Relaxed structures from a DFT study of a Si vacancy near the interface of SiO2 on the polar faces of 4H-SiC (model 4)

They can include metastable forms and reference structures, such as a clean host or a free molecule. Learned potentials proposed many of the starting structures, and made any amorphous part.

A periodic cell (C184H16O124Si235, charge -4), relaxed in HSE06:
559
Lattice="10.6704 11.089 0 -11.524 11.089 0 -0.2095 -0.4619 25.8273" pbc="T T T"
C -0.886 9.213 0.574
C -1.312 20.306 0.556
C 0.764 3.333 0.731
C -2.215 4.127 0.668
C -3.925 9.962 0.694
C 7.178 9.963 0.666
C -9.884 11.49 0.712
C 1.215 11.48 0.742
C -1.79 12.216 0.746
C 9.319 12.224 0.701
C -4.817 13.007 0.712
C 6.285 13.005 0.716
C 0.333 14.419 0.74
C -2.642 15.219 0.673
C -0.459 17.37 0.747
C 1.756 19.637 0.745
C 2.947 5.532 0.807
C -0.041 6.283 0.788
C -3.052 7.033 0.818
C 2.182 8.562 0.785
C -6.928 10.659 0.766
C 4.182 10.663 0.765
C -5.599 15.805 0.835
C 5.496 15.802 0.836
C 2.522 16.616 0.805
C -3.489 18.128 0.776
C -6.028 7.737 0.856
C 5.069 7.739 0.852
C -7.756 13.658 0.86
C 3.344 13.659 0.861
Si 1.684 6.788 1.335
Si -1.329 7.518 1.337
Si 0.806 9.744 1.339
Si -2.185 10.463 1.279
Si 8.914 10.467 1.304
Si -5.224 11.237 1.277
Si 5.91 11.227 1.299
Si 8.039 13.443 1.334
Si -3.077 13.474 1.326
Si 1.243 17.884 1.327
Si 0.343 1.589 1.366
Si 2.479 3.811 1.385
Si -0.502 4.565 1.365
Si -3.471 5.303 1.405
Si 4.651 6.008 1.393
Si -4.333 8.239 1.409
Si 6.788 8.248 1.404
Si -8.2 11.919 1.418
Si 2.926 11.926 1.406
Si -0.079 12.702 1.376
Si 2.052 14.907 1.387
Si -0.93 15.689 1.381
Si -3.892 16.422 1.412
Si 4.215 17.094 1.392
Si -1.756 18.611 1.365
Si 0.377 20.825 1.367
Si 3.847 8.969 1.544
Si 5.023 14.141 1.55
Si -6.086 14.15 1.548
Si -7.286 8.964 1.553
C -10.112 9.769 3.14
C 8.758 10.601 3.088
C -1.803 18.433 3.146
C 0.362 1.597 3.244
C 1.663 6.791 3.243
C -1.327 7.525 3.239
C 0.793 9.719 3.237
C -2.186 10.461 3.199
C -5.175 11.218 3.211
C 5.88 11.217 3.223
C -3.056 13.44 3.232
C 8.043 13.477 3.235
C 1.239 17.874 3.231
C 2.488 3.817 3.278
C -0.493 4.562 3.255
C -3.473 5.309 3.288
C 4.651 6.018 3.288
C -4.307 8.258 3.288
C 6.773 8.258 3.278
C 2.911 11.934 3.29
C -8.158 11.965 3.296
C -0.064 12.673 3.258
C 2.067 14.896 3.279
C -0.901 15.616 3.263
C -3.928 16.373 3.291
C 4.234 17.102 3.288
C -7.259 8.967 3.379
C 3.803 8.985 3.373
C 5.052 14.148 3.378
C -6.049 14.153 3.376
Si 7.259 9.997 3.826
Si -9.901 11.388 3.847
Si 9.31 12.131 3.815
Si -1.779 12.198 3.85
Si -0.518 17.426 3.832
Si 0.778 3.3 3.874
Si -2.196 4.066 3.885
Si 2.936 5.538 3.877
Si -0.049 6.285 3.859
Si -3.032 7.029 3.887
Si -6.005 7.742 3.926
Si 5.108 7.748 3.921
Si 2.08 8.495 3.898
Si -0.914 9.239 3.862
Si -3.9 9.989 3.857
Si -6.887 10.72 3.898
Si 4.223 10.73 3.909
Si 1.21 11.448 3.88
Si -4.748 12.925 3.893
Si 6.367 12.909 3.889
Si -7.763 13.66 3.924
Si 3.333 13.662 3.923
Si 0.355 14.408 3.882
Si -2.616 15.172 3.877
Si -5.596 15.886 3.925
Si 5.499 15.886 3.925
Si 2.491 16.644 3.871
Si -3.402 18.14 3.856
Si 1.602 19.62 3.867
C 9.326 12.189 5.743
C 0.785 3.317 5.765
C -2.189 4.059 5.777
C 2.93 5.542 5.767
C -0.056 6.282 5.755
C -3.037 7.02 5.778
C -6.016 7.749 5.804
C 5.077 7.754 5.8
C 2.071 8.5 5.781
C -0.914 9.242 5.757
C -3.896 9.985 5.76
C 7.202 9.983 5.752
C -6.875 10.722 5.789
C 4.219 10.721 5.793
C 1.218 11.45 5.771
C -9.879 11.451 5.761
C -1.773 12.192 5.754
C -4.744 12.926 5.787
C 6.358 12.922 5.787
C -7.749 13.669 5.802
C 3.351 13.663 5.799
C 0.363 14.404 5.77
C -2.617 15.147 5.774
C -5.601 15.888 5.803
C 5.503 15.886 5.801
C 2.505 16.63 5.764
C -0.482 17.371 5.75
C -3.468 18.109 5.77
C 1.647 19.588 5.773
C -1.339 20.328 5.975
Si -0.918 2.8 6.386
Si 1.221 5.036 6.375
Si -1.761 5.777 6.388
Si -4.749 6.521 6.413
Si 3.368 7.264 6.392
Si 0.366 8.005 6.388
Si -2.623 8.75 6.386
Si -5.605 9.487 6.403
Si 5.522 9.489 6.397
Si -8.609 10.221 6.381
Si 2.513 10.227 6.396
Si -0.491 10.969 6.385
Si -3.471 11.701 6.404
Si 7.646 11.681 6.393
Si -6.458 12.436 6.411
Si 4.653 12.436 6.412
Si -9.464 13.161 6.386
Si 1.64 13.184 6.397
Si -1.343 13.921 6.394
Si 6.784 14.643 6.408
Si -4.315 14.658 6.407
Si -7.31 15.393 6.394
Si 3.781 15.399 6.39
Si 0.782 16.149 6.367
Si -2.183 16.893 6.375
Si -5.155 17.618 6.402
Si 2.918 18.365 6.384
Si -0.092 19.125 6.368
Si -3.004 19.849 6.364
Si -0.927 22.011 6.362
C -0.049 -0.08 8.302
C 2.076 2.106 8.284
C -0.914 2.826 8.305
C -3.887 3.56 8.314
C 1.223 5.044 8.266
C -1.766 5.782 8.285
C -4.756 6.52 8.302
C 6.333 6.518 8.299
C -7.73 7.26 8.283
C 3.358 7.262 8.285
C 0.363 8.008 8.286
C -2.623 8.749 8.285
C 8.438 8.736 8.304
C -5.596 9.486 8.312
C 5.494 9.487 8.311
C -8.588 10.227 8.291
C 2.508 10.228 8.291
C -0.487 10.973 8.284
C -3.47 11.698 8.309
C 7.632 11.695 8.311
C -6.449 12.434 8.313
C 4.65 12.433 8.313
C 1.648 13.187 8.288
C -1.339 13.909 8.307
C -4.314 14.651 8.313
C -7.307 15.39 8.279
C 3.793 15.388 8.276
C 0.8 16.126 8.265
C -2.192 16.871 8.286
C -0.033 19.069 8.306
Si -1.343 20.339 8.806
Si -1.334 1.094 8.934
Si 0.792 3.327 8.905
Si -2.177 4.055 8.926
Si -5.179 4.787 8.904
Si 2.936 5.525 8.873
Si -0.055 6.267 8.879
Si -3.053 7.014 8.887
Si -6.039 7.76 8.911
Si 5.066 7.762 8.909
Si -9.018 8.491 8.888
Si 2.084 8.498 8.887
Si -0.918 9.252 8.889
Si -3.893 9.98 8.931
Si 7.21 9.97 8.932
Si -6.892 10.708 8.929
Si 4.218 10.707 8.93
Si -9.876 11.472 8.887
Si 1.229 11.469 8.887
Si -1.771 12.188 8.933
Si -4.747 12.933 8.935
Si 6.362 12.922 8.933
Si -7.74 13.669 8.887
Si 3.364 13.669 8.889
Si 0.367 14.424 8.907
Si -2.605 15.158 8.925
Si -5.606 15.883 8.903
Si 2.506 16.617 8.869
Si -0.475 17.362 8.88
Si -3.484 18.111 8.887
C 2.939 5.511 10.746
C 2.512 16.601 10.745
C -1.339 20.346 10.748
C 0.792 3.339 10.813
C -2.174 4.064 10.841
C -5.187 4.785 10.795
C -0.05 6.268 10.757
C -3.059 7.014 10.761
C -6.039 7.764 10.816
C 5.057 7.764 10.815
C -9.009 8.496 10.778
C 2.082 8.494 10.77
C -0.912 9.256 10.773
C -3.887 9.98 10.841
C 7.205 9.984 10.848
C -6.881 10.704 10.848
C 4.212 10.704 10.848
C -9.855 11.483 10.769
C 1.235 11.481 10.763
C -1.776 12.179 10.848
C -4.743 12.931 10.841
C 6.353 12.933 10.842
C -7.73 13.662 10.767
C 3.365 13.664 10.765
C 0.365 14.428 10.814
C -2.601 15.15 10.841
C -5.612 15.871 10.796
C -0.479 17.351 10.764
C -3.488 18.095 10.768
C -1.353 1.095 10.855
Si 1.669 6.747 11.341
Si -1.335 7.511 11.317
Si -10.295 9.753 11.337
Si 0.812 9.755 11.348
Si 1.238 17.84 11.339
Si -1.76 18.609 11.306
Si 0.367 1.602 11.401
Si 2.524 3.783 11.403
Si -3.484 5.286 11.405
Si -6.474 6.027 11.384
Si 4.628 6.026 11.383
Si -4.323 8.252 11.421
Si 6.78 8.252 11.42
Si -8.157 11.967 11.427
Si 2.941 11.97 11.423
Si -0.059 12.697 11.402
Si -6.055 14.147 11.435
Si 5.044 14.146 11.434
Si 2.097 14.877 11.403
Si -3.909 16.377 11.408
Si -2.612 2.342 11.485
Si -0.469 4.58 11.484
Si -7.339 8.977 11.475
Si 3.763 8.975 11.471
Si -2.183 10.446 11.509
Si 8.92 10.44 11.495
Si -5.173 11.208 11.473
Si 5.928 11.208 11.475
Si -3.039 13.435 11.482
Si -0.898 15.674 11.486
C -1.342 7.51 13.135
C -1.768 18.601 13.131
C 1.705 6.693 13.185
C -10.247 9.805 13.189
C 0.853 9.805 13.192
C 1.278 17.782 13.187
C 0.352 1.613 13.265
C 2.643 3.66 13.311
C -3.523 5.275 13.293
C -6.493 6.03 13.26
C 4.606 6.028 13.259
C -4.315 8.244 13.317
C 6.781 8.243 13.319
C 2.978 12.128 13.344
C -0.075 12.701 13.264
C 2.216 14.75 13.309
C -3.95 16.361 13.296
C -2.632 2.361 13.414
C -5.172 11.21 13.379
C 5.921 11.212 13.381
C -8.116 12.127 13.35
C -3.056 13.447 13.411
C -6.215 14.098 13.358
C 4.881 14.1 13.356
C -0.439 4.61 13.496
C -7.361 8.976 13.458
C 3.735 8.975 13.453
C -2.172 10.411 13.544
C 8.923 10.41 13.546
C -0.867 15.698 13.499
Si -2.992 7.014 13.806
C -7.742 13.663 13.773
C 3.353 13.665 13.77
Si -3.416 18.104 13.803
Si 0.867 3.282 13.949
Si -5.279 4.774 13.876
Si 2.939 5.456 13.857
Si 0.009 6.478 13.916
Si -6.008 7.708 13.916
Si 5.092 7.707 13.915
Si 1.907 8.424 13.908
Si -0.74 9.103 13.923
Si -9.852 11.51 13.853
Si 1.246 11.512 13.853
Si 0.439 14.374 13.949
Si -5.703 15.861 13.878
Si 2.509 16.548 13.858
Si -0.42 17.571 13.915
Si 1.475 19.515 13.908
Si -1.17 20.194 13.921
Si -1.315 1.104 13.988
Si -2.225 4.114 14.009
Si -6.908 10.756 13.962
Si 4.188 10.758 13.957
Si -1.74 12.196 13.99
Si -4.791 12.95 13.996
Si 6.304 12.951 13.997
Si -2.651 15.204 14.01
Si -3.96 9.936 14.054
Si 7.137 9.937 14.054
H -7.76 13.681 14.864
H 3.334 13.679 14.861
C 0.389 8.012 15.131
C -0.04 19.102 15.131
O -2.656 6.982 15.421
O -3.081 18.066 15.42
O -5.437 4.895 15.509
O 2.815 5.431 15.494
O -5.73 7.499 15.535
O 5.362 7.497 15.535
O -10.024 11.536 15.506
O 1.074 11.533 15.505
O -5.869 15.982 15.511
O 2.392 16.512 15.496
O -1.04 1.21 15.625
O 0.887 3.018 15.598
O -2.478 4.357 15.639
O -6.852 10.673 15.609
O 4.229 10.674 15.603
O -1.464 12.296 15.625
O -4.6 13.006 15.631
O 6.488 13.01 15.633
O 0.464 14.104 15.596
O -2.906 15.441 15.64
O -4.342 9.856 15.686
O 6.74 9.859 15.685
Si 0.47 1.536 16.156
H 0.394 8.07 16.212
Si 0.047 12.625 16.155
H -0.037 19.16 16.212
Si -2.638 5.75 16.474
Si -5.489 6.2 16.483
Si 5.608 6.199 16.483
Si -3.063 16.837 16.474
Si -5.658 10.208 16.604
Si 5.423 10.21 16.599
Si 2.898 5.489 17.098
Si 2.469 16.579 17.1
Si -4.804 12.928 17.224
Si 6.282 12.929 17.225
O -4.054 6.023 17.275
O -4.481 17.11 17.273
O -1.32 5.755 17.4
O -1.747 16.836 17.403
O 1.444 6.088 17.521
O -6.793 6.259 17.452
O 4.305 6.258 17.453
O 1.014 17.178 17.519
O -5.278 11.439 17.567
O 5.796 11.442 17.564
O -6.006 13.941 17.57
O 5.089 13.952 17.573
O 0.56 1.457 17.748
O 4.824 9.203 17.746
O 0.143 12.543 17.746
O -6.243 9.203 17.758
O 3.199 4.106 17.884
O 2.77 15.2 17.894
Si -0.021 6.212 18.225
O -3.517 13.102 18.208
O 7.57 13.098 18.207
Si -0.449 17.299 18.228
O -0.338 7.77 18.558
Si -7.055 14.518 18.644
O -0.771 18.855 18.559
Si 4.041 14.524 18.65
O -0.592 10.385 19.123
O -1.015 21.467 19.119
Si 0.236 0.871 19.212
Si -0.182 11.966 19.212
Si -6.526 9.62 19.314
Si 4.577 9.612 19.309
O 0.048 5.253 19.546
O -7.593 10.826 19.482
O 3.526 10.828 19.506
O -7.779 13.371 19.469
O 3.323 13.372 19.473
O -0.374 16.339 19.548
Si -0.02 8.955 19.611
Si -0.446 20.037 19.613
O -9.516 8.999 19.745
O -6.128 15.397 19.659
O 4.969 15.402 19.669
O -1.001 1.75 19.797
O 1.579 9.011 19.754
O -1.414 12.854 19.794
Si -3.035 13.045 19.77
Si 8.05 13.038 19.77
O 5.985 9.94 19.967
O -5.148 9.986 20.016
O -9.941 12.037 20.108
O 1.165 12.032 20.108
O 2.242 6.474 20.225
O -7.077 8.358 20.167
O 4.016 8.36 20.178
Si -8.322 12.069 20.203
Si 2.784 12.072 20.212
O 1.827 17.554 20.216
O -3.186 3.363 20.37
O -3.612 14.451 20.371
Si -8.572 8.015 20.617
Si 2.519 8.023 20.624
O -3.577 11.837 20.718
O 7.484 11.838 20.71
Si 1.077 5.466 20.761
Si -5.084 14.984 20.848
Si 0.657 16.557 20.763
O -2.849 9.273 20.942
Si 6.014 14.982 20.853
O 8.272 9.301 20.958
O -0.535 8.498 21.072
Si -4.041 10.335 21.099
Si 7.048 10.324 21.085
O -0.954 19.584 21.074
O 1.79 4.166 21.405
O 1.367 15.253 21.408
O -5.732 13.705 21.582
O 5.371 13.701 21.586
O -2.515 6.759 21.745
O -2.947 17.863 21.737
O -4.533 5.153 21.85
Si -1.944 8.269 21.814
O -7.879 12.202 21.761
O 3.213 12.214 21.773
O -4.961 16.246 21.835
Si -2.361 19.37 21.83
O 0.383 6.197 22.021
O -0.029 17.293 22.02
O -8.942 8.209 22.187
O 2.132 8.212 22.195
Si -6.951 13.277 22.534
Si 4.15 13.286 22.539
O 6.49 10.046 22.576
O -4.543 10.066 22.614
Si -3.605 6.107 22.765
Si -4.034 17.203 22.753
Si 2.422 4.374 22.91
O -7.745 14.628 22.931
O 3.369 14.646 22.926
Si 2.002 15.469 22.91
Si 1.376 7.032 23.032
Si 0.955 18.137 23.041
O 2.591 5.957 23.29
O 6.604 7.374 23.346
O 2.163 17.045 23.297
O -4.464 7.383 23.368
O -1.896 8.585 23.409
O -2.329 19.68 23.415
Si 6.202 8.933 23.738
Si -4.861 8.946 23.76
O -2.869 5.171 23.895
O 4.592 9.022 23.942
O -6.312 12.671 23.89
O 4.779 12.674 23.898
O -3.301 16.255 23.874
O -6.458 9.052 23.963
O 1.002 1.443 24.11
O -0.978 3.264 24.113
O 1.456 3.928 24.085
O -11.111 10.073 24.066
O -0.012 10.06 24.099
O 0.535 12.514 24.143
O -3.871 13.65 24.082
O 7.221 13.65 24.071
O -1.405 14.36 24.118
O 1.055 14.982 24.085
O 0.318 7.47 24.168
O -8.56 10.733 24.161
O 2.533 10.749 24.175
O -0.107 18.584 24.152
Si -0.721 8.689 24.542
Si -2.445 3.731 24.616
Si -2.874 14.835 24.619
Si -1.155 19.797 24.567
Si 0.469 2.839 24.722
Si -10.059 11.098 24.709
Si 1.04 11.099 24.724
Si 0.036 13.937 24.732
Si -7.646 9.615 24.91
Si 3.456 9.626 24.915
Si -5.253 13.385 24.901
Si 5.851 13.373 24.907
O 6.971 9.449 25.044
O -4.06 9.438 25.075
O -8.618 8.291 25.194
O 2.43 8.339 25.235
O -5.784 14.934 25.254
O 5.325 14.931 25.258
H 9.135 11.807 25.432
H 2.772 5.078 25.545
H -0.252 5.805 25.523
H -1.989 11.77 25.475
H 2.353 16.158 25.543
H -0.642 16.873 25.483
H -3.78 17.67 25.519
H -3.299 6.563 25.556
H -6.301 7.28 25.592
H 4.794 7.282 25.589
H -7.903 13.206 25.595
H 3.205 13.206 25.597
